Relaxed point defects in LaLuO3 (Pnma)

Each is one defect in a periodic cell, named by the atoms that it adds and removes. Nearby atoms may have rearranged, and its site needn't be the most stable one. Unless it was free, the lattice is the bulk crystal's, which may come from another functional.

One interstitial Co atom (CoLa16Lu16O48, charge +4, atomic moments summing to 2.9 μB), loosely relaxed in r2SCAN:
81
Lattice="0 0 11.6359 -6.0086 -8.3722 5.818 6.0086 -8.3722 5.818" pbc="T T T"
La -0.261 -2.148 2.906
O 1.244 -3.624 4.05
O -1.791 -3.714 4.868
O -0.316 -6.367 5.007
Lu 0.313 -4.471 5.716
La 3.409 -6.368 5.819
Lu -5.944 -8.333 5.852
La -2.675 -6.355 5.85
O -0.225 -2.372 6.519
Co -1.896 -3.265 6.594
O 1.885 -7.911 6.83
O 1.99 -4.783 6.891
O -4.243 -7.65 7.016
O -1.195 -7.876 7.548
O -1.152 -4.768 7.519
O 4.812 -7.822 7.561
O -2.752 -10.487 8.013
O 3.311 -10.452 8.133
Lu 3.016 -8.327 8.641
La -0.382 -10.447 8.719
Lu -3.067 -8.397 8.686
La 0.299 -6.391 8.704
Lu -3.022 -4.279 8.91
La -0.201 -2.046 9.01
O -3.362 -6.304 9.425
O 2.691 -6.284 9.397
O 1.026 -8.728 9.756
O 1.202 -11.842 9.86
O -4.892 -8.943 9.874
O 1.233 -3.676 9.886
O -1.761 -3.5 10.439
O -1.782 -12.035 10.505
O -1.939 -8.877 10.505
O 4.052 -8.749 10.527
O -0.223 -14.609 10.934
O -0.455 -6.234 10.92
La 2.287 -10.104 11.267
La -3.24 -10.482 11.532
Lu 0.019 -12.525 11.596
Lu -0.184 -8.292 11.633
Lu -0.02 -4.201 11.645
Lu 5.906 -8.484 11.656
La -2.889 -6.425 11.743
La 3.313 -6.306 11.683
O 0.146 -10.398 12.282
O 0.329 -2.076 12.294
O 2.374 -12.578 12.531
O 1.77 -7.929 12.691
O -4.261 -8.065 12.786
O 1.808 -4.783 12.769
O 4.815 -7.876 13.438
O -1.303 -7.71 13.355
O -0.977 -13.016 13.493
O -1.087 -4.532 13.558
O 3.484 -10.544 13.689
O -2.738 -10.499 13.827
La 0.297 -6.284 14.343
Lu -2.959 -12.597 14.522
Lu 2.989 -8.388 14.51
Lu 3.024 -4.226 14.524
La 0.198 -14.736 14.613
La -0.32 -10.567 14.633
Lu -2.992 -8.411 14.564
O -3.322 -6.28 15.245
O 2.681 -6.337 15.204
O 1.188 -12.107 15.671
O 1.245 -9.069 15.655
O -4.747 -8.912 15.766
O -1.799 -12.131 16.332
O -1.773 -9.02 16.268
O 4.226 -8.865 16.283
O -0.244 -14.73 16.891
La -3.261 -10.563 17.334
La 2.738 -10.384 17.424
Lu 0.021 -8.433 17.391
Lu 0.023 -12.58 17.491
O 0.339 -10.5 18.142
O 1.843 -13.153 18.636
O -1.146 -13.071 19.267
La 0.271 -14.702 20.249
Lu 2.975 -12.564 20.365

One O vacancy (La16Lu16O47), relaxed in HSE06:
79
Lattice="0 0 -11.6224 6.0096 8.3985 5.8112 6.0096 -8.3985 -5.8112" pbc="T T T"
La 6.307 -6.314 -14.609
O 4.22 -3.615 -12.779
O 5.692 -6.303 -12.332
La 2.701 -2.09 -11.73
La 8.775 -2.056 -11.661
Lu 6.005 -4.195 -11.601
Lu 6.022 -0.015 -11.626
O 6.352 -2.113 -10.909
O 1.853 0.507 -10.524
O 7.854 0.53 -10.506
O 7.786 -4.777 -10.424
O 4.812 -4.77 -9.874
O 10.835 0.522 -9.859
O 4.846 0.531 -9.847
O 3.332 -2.12 -9.451
O 9.334 -2.11 -9.373
La 6.301 -6.305 -8.813
La 6.308 2.082 -8.8
Lu 3.007 -0.024 -8.728
Lu 9.016 0.004 -8.707
Lu 9.019 4.188 -8.713
La 5.712 -2.098 -8.619
O 2.703 2.082 -8.044
O 8.688 2.097 -7.989
O 7.187 -3.63 -7.563
O 1.176 -0.553 -7.595
O 7.172 -0.535 -7.594
O 7.2 4.753 -7.57
O 4.189 -0.593 -6.962
O 4.177 -3.675 -6.944
O 10.185 -0.54 -6.926
O 4.175 4.74 -6.935
O 5.69 -6.305 -6.529
O 5.656 2.097 -6.531
La 2.708 -2.119 -5.908
La 8.697 -2.095 -5.906
Lu 6.009 -4.207 -5.796
Lu 5.986 0.006 -5.814
La 3.251 2.157 -5.757
Lu 6.009 4.189 -5.808
La 9.319 2.07 -5.707
O 6.307 -2.1 -5.088
O 6.317 6.291 -5.094
O 7.838 -4.763 -4.673
O 7.833 0.525 -4.694
O 1.825 0.574 -4.689
O 7.819 3.613 -4.673
O 4.804 -4.786 -4.054
O 4.837 0.541 -4.023
O 10.832 0.549 -4.044
O 4.819 3.659 -4.027
O 3.318 -2.101 -3.63
O 9.339 -2.119 -3.635
La 6.303 2.103 -2.998
Lu 2.997 0.014 -2.918
Lu 9.005 -0.022 -2.911
Lu 2.998 4.186 -2.875
Lu 9.007 4.189 -2.912
La 5.658 -2.054 -2.83
La 5.706 6.294 -2.818
O 2.673 2.09 -2.163
O 8.683 2.083 -2.194
O 1.184 -0.567 -1.784
O 7.188 -0.59 -1.781
O 7.184 4.743 -1.775
O 10.222 -0.564 -1.166
O 4.188 -0.553 -1.142
O 4.172 4.735 -1.097
O 5.691 2.091 -0.713
Lu 0.008 0 -0.008
Lu 6.009 4.193 0.006
Lu 6.013 8.39 0.002
La 3.313 2.084 0.098
La 9.318 2.104 0.088
O 6.344 6.295 0.719
O 7.834 3.639 1.136
O 4.842 3.646 1.798
Lu 3.016 4.193 2.893
La 5.714 6.287 2.999
